Crystal record: Hg2BiBr (P3m1)

This crystal was modelled from Hg2AsBr (P3m1; itself a randomly generated crystal) by replacing As by Bi.

Method
We optimised the atoms and lattice with plane-wave PBE in Quantum ESPRESSO, keeping the symmetry. For comparison we relaxed it with the machine-learned potential PET-OMAD-S.

Computing times, on virtual CPUs of a shared server
Method | k-points | One run
PBE (Quantum ESPRESSO) | 11×11×5 | 2.2 min on 2 CPUs
TPSS (VASP) | 11×11×5 | not given
PET-OMAD-S | n/a | under 1 s on 1 CPU
One run is the wall time to compute the 4-atom cell from scratch, at fixed geometry with those k-points, plus any analysis of its bands, orbitals and charges, which differs between methods.

A machine-learned potential finds that this structure, once disturbed, distorts and gains at least 49 meV per atom. The density of states is a broadened average over interpolated bands, and can be 20% or more from the value at the Fermi level itself. The formation energy's elemental references include the Br2 molecule. The Fermi velocity is from interpolated bands, which at times puts it 10 to 20% too low.

Structure
The crystal is trigonal (P3m1). Its primitive cell in JSON:
{"lattice_angstrom": [[4.5122, 0.0, 0.0], [-2.2561, 3.9077, 0.0], [0.0, 0.0, 7.8444]], "species": ["Bi", "Br", "Hg", "Hg"], "fractional": [[0.0, 0.0, 0.451], [0.6667, 0.3333, 0.0043], [0.3333, 0.6667, 0.2415], [0.6667, 0.3333, 0.6518]]}

Stability
At 0 K, PET-OMAD-S finds almost no stiffness against one strain.

Properties
Property | PBE | PET-OMAD-S
Formation energy (eV/atom) | −0.113 | −0.120
Volume per atom (Å³) | 34.58 | 31.28
Density of states at E_F (states/eV per atom) | 0.41 | n/a
Mean Fermi velocity (10⁵ m/s) | 6.1 | n/a

It has no band gap in PBE. Local-orbital PBE in the program SIESTA disagrees on the formation energy, giving −0.293 eV/atom.